Relaxed structures: I41/a NbO2(100) on Pna21 BeSiN2(100)

1 cell of NbO2(100) on 3 of BeSiN2(100), with [001] along [010]; the film is strained by +2.4% and −4.1% in the plane and +1.4% along its normal. The learned potential PET-MAD placed the film on the substrate, for up to three pairs of terminations. DFT then relaxed up to 6 Å on each side of the interface, with the rest of the substrate held and the rest of the film rigid, and the same atoms of each slab alone.

The interface (42 Be, 84 N, 64 Nb, 128 O and 42 Si atoms), relaxed in r2SCAN+rVV10:
360
Lattice="0 5.7387 0 -14.0166 0 0 0 0 57.6" pbc="T T F"
N -13.415 2.176 6.898
N -8.743 2.176 6.898
N -4.071 2.176 6.898
N -13.388 5.062 6.872
N -8.716 5.062 6.872
N -4.043 5.062 6.872
Si -11.794 2.17 7.106
Si -7.122 2.17 7.106
Si -2.449 2.17 7.106
Be -11.843 5.041 7.094
Be -7.171 5.041 7.094
Be -2.498 5.041 7.094
Be -13.999 0.682 7.515
Be -9.326 0.682 7.515
Be -4.654 0.682 7.515
N -11.054 3.613 7.535
N -6.382 3.613 7.535
N -1.71 3.613 7.535
Si -13.967 3.678 7.573
Si -9.295 3.678 7.573
Si -4.623 3.678 7.573
N -11.091 0.734 7.666
N -6.419 0.734 7.666
N -1.747 0.734 7.666
N -13.459 3.598 9.302
N -8.786 3.598 9.302
N -4.114 3.598 9.302
N -13.411 0.715 9.383
Si -11.686 0.709 9.352
N -8.738 0.715 9.383
Si -7.014 0.709 9.352
N -4.066 0.715 9.383
Si -2.342 0.709 9.352
Be -11.714 3.599 9.412
Be -7.041 3.599 9.412
Be -2.369 3.599 9.412
N -11.111 2.142 10.145
N -6.438 2.142 10.145
N -1.766 2.142 10.145
Be -14.003 2.16 10.129
Be -9.33 2.16 10.129
Be -4.658 2.16 10.129
Si -13.995 5.018 10.147
N -11.079 5.03 10.122
Si -9.322 5.018 10.147
N -6.407 5.03 10.122
Si -4.65 5.018 10.147
N -1.735 5.03 10.122
N -13.426 2.169 11.821
Si -11.678 2.152 11.793
N -8.754 2.169 11.821
Si -7.006 2.152 11.793
N -4.082 2.169 11.821
Si -2.333 2.152 11.793
N -13.452 5.003 11.793
Be -11.679 5.02 11.805
N -8.78 5.003 11.793
Be -7.007 5.02 11.805
N -4.108 5.003 11.793
Be -2.335 5.02 11.805
Be -14.015 0.719 12.625
N -11.116 0.735 12.637
Be -9.343 0.719 12.625
N -6.444 0.735 12.637
Be -4.671 0.719 12.625
N -1.772 0.735 12.637
Si -14.014 3.587 12.637
N -11.09 3.57 12.609
Si -9.342 3.587 12.637
N -6.418 3.57 12.609
Si -4.669 3.587 12.637
N -1.746 3.57 12.609
N -13.426 0.701 14.306
Si -11.678 0.718 14.278
N -8.754 0.701 14.306
Si -7.006 0.718 14.278
N -4.082 0.701 14.306
Si -2.333 0.718 14.278
N -13.452 3.605 14.277
Be -11.679 3.588 14.29
N -8.78 3.605 14.277
Be -7.007 3.588 14.29
N -4.108 3.605 14.277
Be -2.335 3.588 14.29
N -11.116 2.134 15.122
N -6.444 2.134 15.122
N -1.772 2.134 15.122
Be -14.015 2.151 15.11
Be -9.343 2.151 15.11
Be -4.671 2.151 15.11
Si -14.014 5.021 15.121
N -11.09 5.038 15.094
Si -9.342 5.021 15.121
N -6.418 5.038 15.094
Si -4.669 5.021 15.121
N -1.746 5.038 15.094
N -13.426 2.169 16.791
Si -11.678 2.152 16.762
N -8.754 2.169 16.791
Si -7.006 2.152 16.762
N -4.082 2.169 16.791
Si -2.333 2.152 16.762
N -13.452 5.003 16.762
Be -11.679 5.02 16.774
N -8.78 5.003 16.762
Be -7.007 5.02 16.774
N -4.108 5.003 16.762
Be -2.335 5.02 16.774
Be -14.015 0.719 17.595
N -11.116 0.735 17.607
Be -9.343 0.719 17.595
N -6.444 0.735 17.607
Be -4.671 0.719 17.595
N -1.772 0.735 17.607
Si -14.014 3.587 17.606
N -11.09 3.57 17.578
Si -9.342 3.587 17.606
N -6.418 3.57 17.578
Si -4.669 3.587 17.606
N -1.746 3.57 17.578
Si -7.01 0.721 19.248
N -13.449 3.603 19.24
N -8.791 3.598 19.246
N -4.095 3.603 19.239
N -13.419 0.713 19.255
Si -11.665 0.724 19.265
N -8.764 0.698 19.268
N -4.08 0.717 19.256
Si -2.33 0.733 19.258
Be -11.674 3.584 19.287
Be -7.011 3.581 19.268
Be -2.331 3.587 19.283
Be -4.699 2.172 20.035
Si -14.01 5.034 20.042
N -6.416 5.032 20.03
Si -4.681 5.026 20.035
Be -9.335 2.142 20.089
N -6.458 2.138 20.081
N -1.768 2.129 20.143
Be -0.001 2.147 20.052
N -11.099 5.039 20.098
Si -9.344 5.017 20.076
N -1.736 5.053 20.073
N -11.116 2.124 20.161
N -13.433 2.165 21.714
N -4.057 2.201 21.741
N -13.448 5.013 21.681
N -8.812 5 21.716
N -4.051 5.067 21.666
Si -11.686 2.117 21.829
N -8.765 2.149 21.752
Si -6.963 2.111 21.793
Si -2.335 2.126 21.826
Be -11.693 5.026 21.834
Be -6.964 5.056 21.841
Be -2.34 5.073 21.804
Be -4.786 0.762 22.133
Be -0.066 0.715 22.427
N -6.363 3.584 22.448
Si -0.049 3.595 22.4
Be -9.391 0.69 22.501
N -6.3 0.721 22.522
Si -9.355 3.58 22.522
Si -4.675 3.67 22.484
N -1.76 3.606 22.562
N -1.748 0.769 22.73
N -11.119 3.554 22.68
N -11.215 0.72 22.768
O -8.682 0.624 23.915
O -13.753 0.637 23.983
O -13.779 3.582 24.021
O -8.62 3.587 24
Nb -11.796 0.673 24.832
Nb -1.359 5.089 24.781
Nb -1.146 1.949 24.856
O -3.23 2.044 24.871
O -3.27 5.042 24.86
Nb -4.82 3.334 25.023
Nb -11.907 3.579 25.121
Nb -4.78 0.728 25.225
O -10.494 2.119 25.174
O -6.268 4.922 25.237
O -10.486 4.992 25.156
Nb -8.339 1.983 25.265
O -6.41 2.059 25.288
Nb -8.167 5.081 25.324
O -12.976 2.069 25.667
O -12.934 5.037 25.714
O -1.231 0.658 26.343
O -1.274 3.534 26.325
O -8.474 3.506 26.608
O -8.518 0.75 26.762
O -4.469 3.623 27.005
O -4.605 0.718 27.095
O -11.519 3.569 27.2
O -11.473 0.683 27.275
Nb -1.134 3.429 28.293
O -13.59 2.147 28.506
O -6.669 2.124 28.48
O -2.675 2.076 28.533
Nb -8.108 3.738 28.503
O -13.719 4.987 28.498
O -2.512 5.04 28.5
O -6.515 5.053 28.496
Nb -11.427 2.159 28.585
Nb -4.731 2.297 28.555
Nb -4.487 4.895 28.56
Nb -11.754 4.98 28.574
Nb -8.114 0.563 28.707
Nb -1.112 0.824 28.674
O -9.549 2.167 28.722
O -9.678 4.988 28.722
O -11.624 0.711 29.97
O -4.614 0.699 29.969
O -11.632 3.534 30.135
O -4.599 3.61 30.128
O -1.113 3.63 30.447
O -8.152 3.555 30.454
O -8.14 0.732 30.609
O -1.121 0.721 30.614
Nb -11.648 0.606 31.918
Nb -4.65 0.871 31.917
O -6.209 2.137 32.025
O -3.061 2.128 32.027
O -13.095 2.165 32.04
O -10.221 2.163 32.039
Nb -8.289 2.281 32.014
Nb -1.028 2.304 32.016
Nb -8.018 4.877 32.017
Nb -1.271 4.899 32.014
O -6.076 5.025 32.03
O -3.206 5.029 32.025
O -13.219 5.061 32.029
O -10.065 5.051 32.032
Nb -11.663 3.758 32.149
Nb -4.636 3.454 32.153
O -8.133 0.729 33.432
O -1.138 0.723 33.427
O -8.132 3.548 33.579
O -1.13 3.634 33.584
O -11.616 0.746 33.939
O -4.611 0.665 33.934
O -11.634 3.57 34.087
O -4.601 3.576 34.09
Nb -8.098 0.543 35.369
Nb -1.109 0.855 35.363
Nb -11.473 2.016 35.504
Nb -4.72 1.997 35.502
O -9.539 2.133 35.484
O -6.666 2.125 35.479
O -13.549 2.156 35.493
O -2.678 2.167 35.49
O -13.685 5.014 35.487
O -9.693 4.978 35.488
O -6.538 4.972 35.488
O -2.538 5.009 35.49
Nb -4.476 5.143 35.502
Nb -11.746 5.157 35.499
Nb -1.095 3.439 35.6
Nb -8.112 3.697 35.6
O -11.622 3.568 36.906
O -4.615 3.581 36.906
O -11.607 0.74 37.065
O -4.623 0.664 37.072
O -1.143 0.685 37.39
O -8.121 0.761 37.384
O -8.13 3.59 37.55
O -1.132 3.601 37.546
Nb -4.639 3.475 38.854
Nb -11.658 3.74 38.854
Nb -8.279 2.03 38.95
Nb -1.01 2.007 38.953
O -13.085 2.155 38.966
O -10.214 2.159 38.961
O -6.21 2.191 38.966
O -3.057 2.181 38.968
O -13.218 5.006 38.962
O -10.069 4.997 38.964
O -6.087 5.034 38.976
O -3.213 5.032 38.976
Nb -8.036 5.173 38.953
Nb -1.281 5.151 38.95
Nb -11.644 0.585 39.09
Nb -4.655 0.889 39.086
O -8.146 3.592 40.364
O -1.125 3.598 40.368
O -1.124 0.679 40.515
O -8.138 0.764 40.52
O -11.62 3.534 40.871
O -4.608 3.615 40.875
O -11.609 0.707 41.026
O -4.626 0.701 41.024
Nb -1.09 3.412 42.306
Nb -8.118 3.724 42.3
O -13.546 2.102 42.424
O -9.546 2.14 42.427
O -6.676 2.145 42.423
O -2.684 2.108 42.425
Nb -11.485 2.273 42.438
Nb -4.737 2.287 42.435
Nb -11.729 4.867 42.439
Nb -4.464 4.885 42.44
O -13.674 4.995 42.416
O -9.687 5.036 42.426
O -6.541 5.026 42.429
O -2.53 5.002 42.42
Nb -8.104 0.569 42.537
Nb -1.104 0.828 42.537
O -11.624 0.711 43.842
O -4.614 0.699 43.842
O -11.632 3.534 44.008
O -4.599 3.61 44.001
O -8.152 3.555 44.327
O -1.113 3.63 44.32
O -8.14 0.732 44.482
O -1.121 0.721 44.486
Nb -11.651 0.614 45.812
Nb -4.641 0.819 45.81
Nb -8.26 2.283 45.829
Nb -1.037 2.313 45.845
Nb -8.045 4.868 45.847
Nb -1.25 4.898 45.828
O -10.244 2.15 46.012
O -6.217 2.096 45.965
O -3.057 2.097 45.969
O -13.065 2.154 46.015
Nb -4.644 3.418 45.987
Nb -11.654 3.749 45.987
O -6.055 5.012 46.007
O -3.236 5.018 46.005
O -13.224 5.069 45.977
O -10.069 5.064 45.977
O -8.142 0.724 47.3
O -1.132 0.72 47.292
O -8.145 3.511 47.44
O -1.151 3.667 47.439
O -11.629 0.697 48.121
O -4.629 0.729 48.12
O -11.629 3.607 48.117
O -4.611 3.555 48.116
Nb -8.12 0.59 49.119
Nb -1.11 0.833 49.114
Nb -1.113 3.418 49.276
Nb -8.12 3.744 49.281
Nb -11.43 2.148 49.516
Nb -4.422 5.022 49.514
O -13.642 2.113 49.647
O -9.464 2.137 49.631
Nb -4.816 2.136 49.613
Nb -11.825 5.035 49.611
O -6.632 5.047 49.65
O -2.456 5.022 49.627
O -6.785 2.136 49.675
O -2.577 2.108 49.7
O -13.794 5.023 49.671
O -9.588 5.053 49.696
O -11.625 0.739 50.801
O -4.611 0.69 50.799
O -11.625 3.57 50.785
O -4.62 3.6 50.787

The strained slab of I41/a NbO2(100) alone (64 Nb and 128 O atoms), relaxed in r2SCAN+rVV10:
192
Lattice="0 5.7387 0 -14.0166 0 0 0 0 40.32" pbc="T T F"
O -1.128 0.715 6.621
O -8.139 0.769 6.624
O -8.133 3.595 6.638
O -1.121 3.642 6.636
O -12.983 2.173 7.771
O -10.3 2.177 7.784
O -6.142 2.164 7.831
O -3.129 2.159 7.788
Nb -0.951 2.171 7.773
O -13.137 5.064 7.816
O -10.15 5.069 7.78
Nb -7.956 5.06 7.792
O -5.98 5.055 7.786
O -3.286 5.05 7.796
Nb -8.324 2.171 7.9
Nb -1.319 5.061 7.912
Nb -4.635 3.466 8.092
Nb -11.643 3.757 8.097
Nb -11.641 0.625 8.242
Nb -4.632 0.868 8.237
O -8.138 0.742 9.298
O -1.123 0.753 9.292
O -8.154 3.64 9.304
O -1.127 3.589 9.302
O -11.621 3.604 9.954
O -4.608 3.618 9.953
O -11.627 0.732 10.074
O -4.616 0.757 10.072
O -13.555 2.144 11.407
O -2.695 2.147 11.433
O -9.557 2.186 11.395
O -6.688 2.193 11.413
Nb -1.108 3.461 11.384
Nb -8.122 3.776 11.387
O -13.694 5.048 11.409
O -2.542 5.048 11.389
O -9.711 5.092 11.438
O -6.547 5.084 11.414
Nb -11.513 2.289 11.538
Nb -4.724 2.309 11.546
Nb -4.504 4.935 11.534
Nb -8.125 0.642 11.569
Nb -1.113 0.854 11.576
Nb -11.731 4.912 11.551
O -11.627 0.747 12.903
O -4.617 0.734 12.903
O -11.635 3.569 13.068
O -4.602 3.645 13.062
O -8.155 3.59 13.387
O -1.116 3.666 13.38
O -8.143 0.767 13.543
O -1.124 0.756 13.547
Nb -11.651 0.641 14.851
Nb -4.653 0.906 14.851
Nb -8.292 2.317 14.947
Nb -1.031 2.339 14.949
Nb -1.274 4.935 14.947
O -13.099 2.2 14.973
O -10.224 2.198 14.972
O -6.212 2.172 14.958
O -3.064 2.163 14.96
Nb -8.021 4.912 14.95
O -13.222 5.096 14.962
O -10.068 5.086 14.965
O -6.079 5.06 14.963
O -3.209 5.064 14.958
Nb -4.639 3.489 15.086
Nb -11.666 3.793 15.082
O -8.137 0.764 16.365
O -1.141 0.758 16.36
O -8.135 3.583 16.512
O -1.133 3.669 16.517
O -4.614 0.7 16.868
O -11.619 0.781 16.872
O -11.637 3.606 17.02
O -4.604 3.612 17.023
Nb -8.101 0.578 18.302
Nb -1.112 0.89 18.296
Nb -4.723 2.033 18.435
Nb -11.476 2.051 18.437
O -13.552 2.192 18.426
O -9.541 2.168 18.417
O -6.669 2.161 18.412
O -2.681 2.202 18.423
O -13.688 5.049 18.42
O -9.696 5.013 18.421
O -6.541 5.007 18.421
O -2.541 5.045 18.424
Nb -11.749 5.192 18.432
Nb -4.479 5.178 18.435
Nb -1.098 3.474 18.533
Nb -8.115 3.733 18.534
O -11.625 3.604 19.839
O -4.618 3.616 19.839
O -4.626 0.7 20.005
O -11.61 0.775 19.998
O -1.146 0.721 20.323
O -8.124 0.796 20.317
O -8.133 3.625 20.483
O -1.135 3.637 20.479
Nb -4.642 3.51 21.787
Nb -11.661 3.775 21.787
Nb -1.013 2.043 21.887
Nb -8.282 2.065 21.884
O -13.088 2.191 21.899
O -10.217 2.195 21.895
O -6.213 2.227 21.899
O -3.06 2.217 21.902
O -13.221 5.042 21.895
O -10.072 5.032 21.897
O -6.09 5.07 21.909
O -3.216 5.068 21.909
Nb -8.039 5.209 21.886
Nb -1.284 5.186 21.883
Nb -11.647 0.62 22.023
Nb -4.658 0.924 22.019
O -8.149 3.627 23.297
O -1.128 3.633 23.301
O -1.127 0.714 23.448
O -8.141 0.8 23.453
O -11.623 3.57 23.804
O -4.611 3.651 23.808
O -11.612 0.742 23.959
O -4.629 0.736 23.957
Nb -1.093 3.447 25.239
Nb -8.121 3.759 25.233
O -13.677 5.03 25.349
O -13.549 2.138 25.357
O -2.687 2.144 25.358
O -9.549 2.175 25.36
O -6.68 2.18 25.357
Nb -11.488 2.309 25.371
Nb -4.74 2.323 25.368
Nb -11.732 4.902 25.372
Nb -4.467 4.921 25.373
O -2.533 5.037 25.353
O -9.69 5.072 25.359
O -6.544 5.061 25.362
Nb -8.107 0.605 25.47
Nb -1.107 0.863 25.47
O -11.627 0.747 26.776
O -4.617 0.734 26.775
O -11.635 3.569 26.941
O -4.602 3.645 26.934
O -8.155 3.59 27.26
O -1.116 3.666 27.253
O -8.143 0.767 27.415
O -1.124 0.756 27.419
Nb -11.654 0.65 28.745
Nb -4.644 0.854 28.743
Nb -8.263 2.319 28.762
Nb -1.04 2.349 28.778
Nb -8.048 4.903 28.78
Nb -1.253 4.934 28.761
O -6.22 2.132 28.898
O -3.06 2.133 28.903
O -13.068 2.19 28.948
O -10.247 2.185 28.945
Nb -4.646 3.454 28.92
Nb -11.657 3.784 28.92
O -6.058 5.047 28.94
O -13.227 5.104 28.91
O -10.072 5.1 28.91
O -3.239 5.053 28.938
O -8.145 0.759 30.233
O -1.135 0.755 30.225
O -8.148 3.547 30.373
O -1.154 3.702 30.372
O -4.614 3.591 31.049
O -11.632 0.733 31.054
O -4.632 0.764 31.053
O -11.632 3.643 31.05
Nb -1.113 0.869 32.047
Nb -8.123 0.625 32.052
Nb -1.116 3.454 32.209
Nb -8.123 3.779 32.214
Nb -11.433 2.183 32.45
Nb -4.425 5.057 32.447
Nb -4.819 2.171 32.546
Nb -11.828 5.071 32.544
O -13.645 2.148 32.58
O -2.58 2.143 32.633
O -9.466 2.172 32.564
O -6.788 2.171 32.608
O -13.797 5.058 32.604
O -9.592 5.088 32.629
O -6.635 5.083 32.583
O -2.459 5.058 32.56
O -4.614 0.726 33.732
O -11.628 0.775 33.734
O -11.628 3.606 33.718
O -4.623 3.635 33.72

The interface (42 Be, 84 N, 64 Nb, 128 O and 42 Si atoms), relaxed in r2SCAN+rVV10:
360
Lattice="0 5.7387 0 -14.0166 0 0 0 0 57.6" pbc="T T F"
N -13.415 2.176 6.881
N -8.743 2.176 6.881
N -4.071 2.176 6.881
N -13.388 5.062 6.856
N -8.716 5.062 6.856
N -4.043 5.062 6.856
Si -11.794 2.17 7.09
Si -7.122 2.17 7.09
Si -2.449 2.17 7.09
Be -11.843 5.041 7.078
Be -7.171 5.041 7.078
Be -2.498 5.041 7.078
Be -13.999 0.682 7.499
Be -9.326 0.682 7.499
Be -4.654 0.682 7.499
N -11.054 3.613 7.518
N -6.382 3.613 7.518
N -1.71 3.613 7.518
N -11.091 0.734 7.65
N -6.419 0.734 7.65
N -1.747 0.734 7.65
Si -13.967 3.678 7.556
Si -9.295 3.678 7.556
Si -4.623 3.678 7.556
Si -11.686 0.709 9.336
Si -7.014 0.709 9.336
Si -2.342 0.709 9.336
N -13.459 3.598 9.285
N -8.786 3.598 9.285
N -4.114 3.598 9.285
N -13.411 0.715 9.367
N -8.738 0.715 9.367
N -4.066 0.715 9.367
Be -11.714 3.599 9.396
Be -7.041 3.599 9.396
Be -2.369 3.599 9.396
N -11.111 2.142 10.129
N -6.438 2.142 10.129
N -1.766 2.142 10.129
Be -14.003 2.16 10.112
Be -9.33 2.16 10.112
Be -4.658 2.16 10.112
Si -13.995 5.018 10.13
N -11.079 5.03 10.106
Si -9.322 5.018 10.13
N -6.407 5.03 10.106
Si -4.65 5.018 10.13
N -1.735 5.03 10.106
N -13.426 2.169 11.805
Si -11.678 2.152 11.777
N -8.754 2.169 11.805
Si -7.006 2.152 11.777
N -4.082 2.169 11.805
Si -2.333 2.152 11.777
N -13.452 5.003 11.776
Be -11.679 5.02 11.788
N -8.78 5.003 11.776
Be -7.007 5.02 11.788
N -4.108 5.003 11.776
Be -2.335 5.02 11.788
Be -14.015 0.719 12.609
N -11.116 0.735 12.621
Be -9.343 0.719 12.609
N -6.444 0.735 12.621
Be -4.671 0.719 12.609
N -1.772 0.735 12.621
Si -14.014 3.587 12.62
N -11.09 3.57 12.592
Si -9.342 3.587 12.62
N -6.418 3.57 12.592
Si -4.669 3.587 12.62
N -1.746 3.57 12.592
N -13.426 0.701 14.29
Si -11.678 0.718 14.262
N -8.754 0.701 14.29
Si -7.006 0.718 14.262
N -4.082 0.701 14.29
Si -2.333 0.718 14.262
N -13.452 3.605 14.261
Be -11.679 3.588 14.273
N -8.78 3.605 14.261
Be -7.007 3.588 14.273
N -4.108 3.605 14.261
Be -2.335 3.588 14.273
N -11.116 2.134 15.106
N -6.444 2.134 15.106
N -1.772 2.134 15.106
Be -14.015 2.151 15.094
Be -9.343 2.151 15.094
Be -4.671 2.151 15.094
Si -14.014 5.021 15.105
N -11.09 5.038 15.077
Si -9.342 5.021 15.105
N -6.418 5.038 15.077
Si -4.669 5.021 15.105
N -1.746 5.038 15.077
Si -11.678 2.152 16.746
Si -7.006 2.152 16.746
Si -2.333 2.152 16.746
N -13.452 5.003 16.746
N -8.78 5.003 16.746
N -4.108 5.003 16.746
N -13.426 2.169 16.774
N -8.754 2.169 16.774
N -4.082 2.169 16.774
Be -11.679 5.02 16.758
Be -7.007 5.02 16.758
Be -2.335 5.02 16.758
Be -14.015 0.719 17.578
N -11.116 0.735 17.59
Be -9.343 0.719 17.578
N -6.444 0.735 17.59
Be -4.671 0.719 17.578
N -1.772 0.735 17.59
Si -14.014 3.587 17.59
N -11.09 3.57 17.562
Si -9.342 3.587 17.59
N -6.418 3.57 17.562
Si -4.669 3.587 17.59
N -1.746 3.57 17.562
N -8.758 0.71 19.23
Si -7.007 0.725 19.227
N -4.089 0.698 19.241
Si -2.33 0.718 19.232
N -13.449 3.603 19.232
N -8.781 3.605 19.218
Be -7.011 3.59 19.239
N -4.106 3.595 19.225
N -13.425 0.71 19.256
Si -11.678 0.732 19.261
Be -11.687 3.585 19.287
Be -2.322 3.577 19.259
Be -9.348 2.152 20.035
Be -4.68 2.159 20.025
Si -9.345 5.031 20.026
N -6.422 5.04 20.05
Si -4.674 5.01 20.035
N -1.75 5.036 20.031
N -6.434 2.138 20.08
N -1.787 2.121 20.092
Be -0.003 2.147 20.067
N -11.086 5.047 20.091
Si -0.005 5.028 20.053
N -11.12 2.131 20.166
N -8.699 2.177 21.647
N -8.719 5.017 21.636
Si -6.957 2.147 21.743
N -4.157 2.167 21.706
N -13.474 5.012 21.703
N -4.174 5.037 21.687
Si -2.401 2.097 21.758
N -13.432 2.171 21.765
Be -6.976 5.038 21.753
Be -2.405 5.058 21.779
Si -11.659 2.133 21.871
Be -11.661 5.033 21.877
Be -4.849 0.738 22.184
Be -9.221 0.729 22.396
Si -9.261 3.595 22.412
Si -0.146 3.603 22.434
Be -0.201 0.699 22.453
N -1.86 3.578 22.456
N -1.964 0.707 22.632
N -10.965 3.576 22.644
N -6.388 3.566 22.637
Si -4.622 3.61 22.611
N -10.964 0.745 22.728
N -6.425 0.751 22.657
O -13.69 0.664 23.929
O -8.573 0.727 23.889
O -8.591 3.609 23.934
O -13.745 3.636 24.015
Nb -6.946 2.038 24.663
O -4.982 2.06 24.744
O -5.063 5.124 24.74
Nb -7.098 5.167 24.709
Nb -3.398 0.61 24.795
Nb -10.541 0.724 24.77
Nb -3.429 3.689 24.928
O -11.83 2.159 25.063
O -11.83 5.024 25.145
Nb -0.088 2.057 25.223
O -1.973 2.19 25.188
Nb -10.388 3.573 25.181
O -1.838 4.984 25.25
Nb -13.946 5.124 25.407
O -9.381 2.078 25.644
O -9.354 5.094 25.647
O -7.053 0.734 26.215
O -7.033 3.605 26.201
O -13.713 3.486 26.561
O -13.797 0.913 26.735
O -3.583 0.727 26.816
O -3.8 3.605 26.971
O -10.87 0.734 27.15
O -10.787 3.582 27.168
Nb -7.151 3.459 28.169
Nb -3.532 2.074 28.376
O -8.714 2.176 28.432
O -5.62 2.163 28.449
O -1.59 2.179 28.405
Nb -0.158 3.759 28.436
O -8.577 5.037 28.369
O -5.766 5.048 28.396
O -1.77 5.007 28.414
Nb -3.789 5.16 28.397
Nb -10.874 2.099 28.528
Nb -10.53 5.08 28.475
Nb -0.173 0.57 28.631
Nb -7.162 0.866 28.582
O -12.597 5.027 28.637
O -12.721 2.186 28.719
O -10.644 3.607 29.856
O -3.648 3.601 29.861
O -10.652 0.696 30.013
O -3.649 0.782 30.008
O -0.166 3.584 30.368
O -7.17 3.665 30.364
O -7.181 0.754 30.519
O -0.147 0.76 30.516
Nb -10.672 3.475 31.792
Nb -3.684 3.787 31.798
O -12.249 2.174 31.922
O -9.103 2.163 31.919
O -5.116 2.204 31.908
O -2.243 2.197 31.913
Nb -7.061 2.333 31.931
Nb -0.309 2.314 31.933
Nb -7.305 4.926 31.931
Nb -0.036 4.912 31.928
O -12.113 5.054 31.916
O -9.244 5.059 31.919
O -5.244 5.097 31.917
O -2.089 5.091 31.917
Nb -3.67 0.632 32.029
Nb -10.686 0.891 32.029
O -7.166 0.749 33.335
O -0.159 0.761 33.335
O -0.174 3.59 33.494
O -7.158 3.666 33.501
O -10.638 3.644 33.819
O -3.66 3.569 33.813
O -10.65 0.729 33.975
O -3.652 0.74 33.979
Nb -0.124 0.59 35.283
Nb -7.142 0.855 35.283
O -8.725 2.149 35.397
O -5.571 2.139 35.395
O -12.714 2.174 35.395
O -1.567 2.17 35.39
Nb -10.772 2.322 35.382
Nb -3.503 2.3 35.379
Nb -10.5 4.918 35.379
Nb -3.746 4.895 35.382
O -8.569 5.036 35.404
O -5.694 5.034 35.405
O -12.581 5.062 35.391
O -1.712 5.072 35.392
Nb -7.127 3.441 35.515
Nb -0.138 3.745 35.519
O -10.656 0.732 36.797
O -3.635 0.738 36.793
O -3.644 3.566 36.949
O -10.658 3.651 36.944
O -7.174 0.714 37.304
O -0.162 0.795 37.3
O -7.156 3.629 37.453
O -0.172 3.623 37.455
Nb -3.664 0.606 38.729
Nb -10.692 0.918 38.735
O -12.124 5.074 38.844
O -9.251 5.066 38.849
Nb -7.044 2.042 38.864
Nb -0.297 2.056 38.867
O -12.252 2.227 38.853
O -9.097 2.221 38.854
O -5.105 2.185 38.852
O -2.235 2.19 38.856
O -5.241 5.043 38.858
O -2.095 5.032 38.855
Nb -7.317 5.183 38.869
Nb -0.053 5.202 38.867
Nb -10.678 3.502 38.966
Nb -3.678 3.761 38.966
O -7.168 3.631 40.271
O -0.158 3.619 40.271
O -7.183 0.72 40.43
O -0.15 0.796 40.437
O -10.669 0.7 40.749
O -3.63 0.775 40.755
O -10.66 3.609 40.915
O -3.641 3.598 40.911
Nb -7.132 3.459 42.219
Nb -0.134 3.724 42.219
Nb -10.754 2.026 42.318
Nb -3.492 2.049 42.316
O -12.703 2.165 42.342
O -8.72 2.202 42.329
O -5.572 2.193 42.327
O -1.561 2.167 42.341
O -12.58 5.008 42.331
O -8.575 5.04 42.327
O -5.705 5.044 42.332
O -1.716 5.018 42.334
Nb -10.511 5.169 42.316
Nb -3.763 5.192 42.319
Nb -0.118 0.572 42.451
Nb -7.146 0.876 42.455
O -10.644 3.607 43.729
O -3.648 3.601 43.734
O -10.652 0.696 43.886
O -3.649 0.782 43.88
O -0.166 3.584 44.241
O -7.17 3.665 44.236
O -7.181 0.754 44.392
O -0.147 0.76 44.389
Nb -0.276 2.312 45.74
Nb -10.678 3.507 45.67
Nb -3.671 3.73 45.678
Nb -7.284 4.928 45.739
Nb -7.08 2.351 45.76
Nb -0.069 4.894 45.76
Nb -3.674 0.599 45.877
Nb -10.681 0.897 45.882
O -12.248 2.182 45.873
O -9.102 2.179 45.886
O -5.081 2.193 45.913
O -2.271 2.184 45.907
O -12.085 5.042 45.911
O -9.279 5.05 45.91
O -5.243 5.064 45.869
O -2.092 5.064 45.877
O -7.172 0.749 47.192
O -0.16 0.752 47.19
O -0.176 3.534 47.356
O -7.187 3.711 47.355
O -3.653 0.733 48.009
O -10.655 0.768 48.012
O -10.666 3.598 48.032
O -3.652 3.649 48.025
Nb -0.142 0.631 49.018
Nb -7.151 0.879 49.018
Nb -7.151 3.455 49.188
Nb -0.142 3.796 49.187
Nb -3.436 2.197 49.391
Nb -10.445 5.044 49.405
Nb -10.857 2.188 49.519
O -1.482 2.184 49.535
O -8.49 5.07 49.54
Nb -3.848 5.056 49.524
O -8.621 2.147 49.604
O -12.823 2.182 49.565
O -5.666 2.152 49.551
O -12.677 5.099 49.561
O -5.815 5.071 49.567
O -1.614 5.104 49.604
O -10.656 0.724 50.684
O -3.649 0.783 50.683
O -10.65 3.64 50.696
O -3.645 3.598 50.69
